Relaxed surfaces of AlSb2Te (P4/mmm)

Miller indices refer to the conventional cell with roughly a = 4.2 Å, c = 5.8 Å. A slab's termination, or an adsorbate's site, needn't be the most stable one. Unless it was free, the lattice is the bulk crystal's, which may come from another functional.

A (001) slab (3 Al, 6 Sb and 3 Te atoms), relaxed in r2SCAN+rVV10 with the first 4 atoms held:
12
Lattice="4.2534 0 0 0 4.2534 0 0 0 29.2845" pbc="T T F"
Sb 0 0 13.142
Sb 2.127 2.127 13.142
Al 0 0 16.143
Te 2.127 2.127 16.143
Sb 2.127 2.127 6.775
Sb 0 0 7.496
Al 0 0 10.25
Te 2.127 2.127 10.242
Sb 0 0 19.028
Sb 2.127 2.127 19.162
Al 0 0 21.809
Te 2.127 2.127 22.246

A (001) slab (6 Al, 12 Sb and 6 Te atoms), relaxed in r2SCAN+rVV10 with the first 12 atoms held:
24
Lattice="4.2534 0 0 0 8.5068 0 0 0 32.2854" pbc="T T F"
Sb 0 0 13.142
Sb 2.127 2.127 13.142
Sb 0 4.253 13.142
Sb 2.127 6.38 13.142
Al 0 0 16.143
Te 2.127 2.127 16.143
Al 0 4.253 16.143
Te 2.127 6.38 16.143
Sb 0 0 19.144
Sb 2.127 2.127 19.144
Sb 0 4.253 19.144
Sb 2.127 6.38 19.144
Sb 2.127 7.015 7.144
Sb 0 0.377 7.518
Te 2.127 2.313 10.042
Te 2.127 6.32 10.095
Al 0 8.34 10.226
Al 0 4.096 10.421
Al 0 8.35 21.865
Al 0 4.087 22.06
Te 2.127 2.066 22.191
Te 2.127 6.567 22.244
Sb 0 4.63 24.767
Sb 2.127 2.762 25.142

A (110) slab (5 Al, 10 Sb and 5 Te atoms), relaxed in r2SCAN+rVV10 with the first 4 atoms held:
20
Lattice="6.0018 0 0 0 6.0152 0 0 0 26.3105" pbc="T T F"
Te 0 0 13.155
Sb 3.001 0 13.155
Al 0 3.008 13.155
Sb 3.001 3.008 13.155
Sb 3.001 3.008 7.093
Sb 3.001 0 7.197
Te 0 0 7.268
Al 0 3.008 7.404
Al 0 0 10.117
Sb 3.001 0 10.096
Sb 3.001 3.008 10.053
Te 0 3.008 10.221
Te 0 3.008 16.089
Al 0 0 16.194
Sb 3.001 0 16.214
Sb 3.001 3.008 16.258
Al 0 3.008 18.906
Te 0 0 19.042
Sb 3.001 0 19.113
Sb 3.001 3.008 19.217

A (111) slab (12 Al, 24 Sb and 12 Te atoms), relaxed in r2SCAN+rVV10 with the first 20 atoms held:
48
Lattice="7.3562 0 0 2.4374 10.979 0 0 0 30.4133" pbc="T T F"
Al 2.437 1.092 12.518
Te 1.208 3.837 12.518
Al 7.334 6.581 12.518
Te 6.105 9.326 12.518
Sb 4.886 2.189 13.862
Sb 3.656 4.934 13.862
Sb 2.426 7.678 13.862
Sb 8.553 10.423 13.862
Te 1.208 0.541 15.207
Al 7.334 3.286 15.207
Te 6.105 6.031 15.207
Al 4.875 8.775 15.207
Sb 3.656 1.638 16.551
Sb 2.426 4.383 16.551
Sb 8.553 7.128 16.551
Sb 7.323 9.872 16.551
Te 6.105 2.735 17.896
Al 4.875 5.48 17.896
Te 3.645 8.224 17.896
Al 9.772 10.969 17.896
Sb 4.08 6.422 7.517
Te 8.393 9.952 7.473
Sb 7.188 3.187 8.161
Sb 0.919 0.483 8.261
Sb 5.133 8.883 8.641
Al 2.094 7.81 8.663
Al 1.604 4.3 9.825
Te 7.413 6.524 9.787
Te 3.522 1.466 9.92
Al 7.319 10.108 9.993
Sb 4.03 5.368 10.155
Sb 5.776 3.058 10.632
Sb 3.425 8.412 10.927
Sb 7.375 0.152 11.056
Sb 1.124 4.076 19.342
Sb 7.171 6.614 19.312
Sb 6.031 9.535 19.515
Sb 2.32 1.178 19.647
Al 4.781 2.365 20.337
Te 3.736 4.945 20.282
Te 8.614 10.316 20.446
Al 2.373 7.772 20.678
Sb 4.648 8.778 21.937
Al 8.246 4.044 22.032
Sb 5.94 6.238 22.029
Sb 1.511 1.435 22.438
Sb 6.172 2.514 22.644
Te 8.705 6.534 22.975

A (113) slab (14 Al, 28 Sb and 14 Te atoms), relaxed in r2SCAN+rVV10 with the first 20 atoms held:
56
Lattice="11.2463 0 0 -3.2173 11.5923 0 0 0 25.9402" pbc="T T F"
Sb 7.217 2.003 11.304
Sb 6.413 4.901 11.304
Sb 5.609 7.799 11.304
Sb 4.804 10.697 11.304
Te 0.79 0.219 12.137
Al -0.014 3.117 12.137
Te -0.819 6.015 12.137
Al -1.623 8.913 12.137
Sb 4.804 1.333 12.97
Sb 4 4.232 12.97
Sb 3.196 7.13 12.97
Sb 2.391 10.028 12.97
Te 8.819 2.448 13.803
Al 8.015 5.346 13.803
Te 7.21 8.244 13.803
Al 6.406 11.142 13.803
Sb 2.391 0.664 14.636
Sb 1.587 3.562 14.636
Sb 0.783 6.46 14.636
Sb -0.022 9.358 14.636
Te 5.513 5.589 7.194
Te 4.318 9.557 7.219
Sb 0.776 3.465 7.804
Sb -0.749 9.297 7.795
Sb 0.419 6.306 8.244
Sb 1.863 0.517 8.288
Te 5.433 1.47 8.495
Al 5.639 7.785 8.595
Al 5.03 4.092 9.187
Al 3.163 10.629 9.208
Sb 9.131 5.744 9.54
Sb 8.303 8.558 9.496
Sb 7.412 11.523 9.606
Sb 10.003 2.777 9.697
Te 2.611 3.819 10.366
Te 0.918 9.559 10.356
Al 3.449 1.049 10.476
Al 1.558 6.739 10.725
Te 3.819 10.823 15.644
Te 5.825 3.618 15.685
Sb 7.685 11.447 16.277
Sb 8.608 8.396 16.383
Al 3.444 2.532 16.528
Sb 9.469 5.536 16.595
Al 1.449 10.028 16.849
Sb -0.668 2.677 16.934
Al 6.681 1.532 17.172
Al 1.063 6.194 17.269
Al 5.543 5.333 17.727
Sb 5.527 10.533 17.968
Sb 6.428 7.855 18.167
Te 4.384 0.69 18.299
Te 2.962 4.524 18.319
Te 1.437 8.279 18.728
Sb 8.57 2.218 18.925
Sb 7.943 5.01 19.044

A (102) slab (12 Al, 24 Sb and 12 Te atoms), relaxed in r2SCAN+rVV10 with the first 20 atoms held:
48
Lattice="8.5068 0 0 0 10.4109 0 0 0 28.9923" pbc="T T F"
Te 2.127 1.722 12.044
Te 6.38 1.722 12.044
Sb 2.127 6.928 12.044
Sb 6.38 6.928 12.044
Sb 0 5.19 13.27
Sb 4.253 5.19 13.27
Al 0 10.395 13.27
Al 4.253 10.395 13.27
Sb 2.127 3.452 14.496
Sb 6.38 3.452 14.496
Te 2.127 8.658 14.496
Te 6.38 8.658 14.496
Sb 0 1.715 15.722
Sb 4.253 1.715 15.722
Al 0 6.92 15.722
Al 4.253 6.92 15.722
Te 2.127 5.182 16.948
Te 6.38 5.182 16.948
Sb 2.127 10.388 16.948
Sb 6.38 10.388 16.948
Sb 6.38 3.647 7.157
Te 2.127 8.359 7.183
Sb 4.326 2.253 8.574
Sb 8.434 2.253 8.574
Te 6.38 6.049 8.739
Al 0.427 7.143 8.853
Al 3.826 7.143 8.853
Sb 6.38 0.215 9.057
Te 2.127 5.103 9.415
Sb 2.127 0.008 9.5
Sb 4.277 8.89 10.83
Sb 8.483 8.89 10.83
Al 0.005 3.324 11.106
Al 4.248 3.324 11.106
Al 4.259 3.58 17.886
Al 8.502 3.58 17.886
Sb 0.024 8.425 18.162
Sb 4.229 8.425 18.162
Sb 6.38 6.897 19.492
Te 6.38 1.801 19.577
Sb 2.127 6.69 19.935
Al 4.68 10.172 20.139
Al 8.08 10.172 20.139
Te 2.127 0.855 20.254
Sb 0.073 4.652 20.419
Sb 4.18 4.652 20.419
Sb 2.127 3.257 21.835
Te 6.38 8.957 21.809

A (211) slab (7 Al, 14 Sb and 7 Te atoms), relaxed in r2SCAN+rVV10 with the first 12 atoms held:
28
Lattice="7.3562 0 0 -2.4374 8.1402 0 0 0 26.0664" pbc="T T F"
Te 6.126 1.854 10.767
Sb 4.908 5.924 10.767
Sb 1.219 0.375 11.673
Al 0 4.445 11.673
Sb 2.448 2.966 12.58
Te 1.23 7.036 12.58
Al 4.897 1.486 13.487
Sb 3.678 5.556 13.487
Sb 7.345 0.007 14.393
Te 6.126 4.077 14.393
Sb 1.219 2.597 15.3
Al 0 6.667 15.3
Sb 5.093 3.448 7.145
Te 3.497 7.645 7.325
Sb -1.399 6.092 7.848
Al -0.317 1.786 8.214
Sb 2.302 0.756 9.004
Te 1.156 4.88 9.173
Sb 3.634 3.258 9.677
Al 2.462 7.19 9.81
Te 3.841 1.23 16.049
Sb 2.448 5.078 16.402
Al 4.874 3.664 16.824
Sb 3.642 7.738 17.011
Al 0.554 1.454 17.697
Te -0.859 6.979 18.043
Sb -0.937 3.195 19.039
Sb 1.191 5.082 19.015
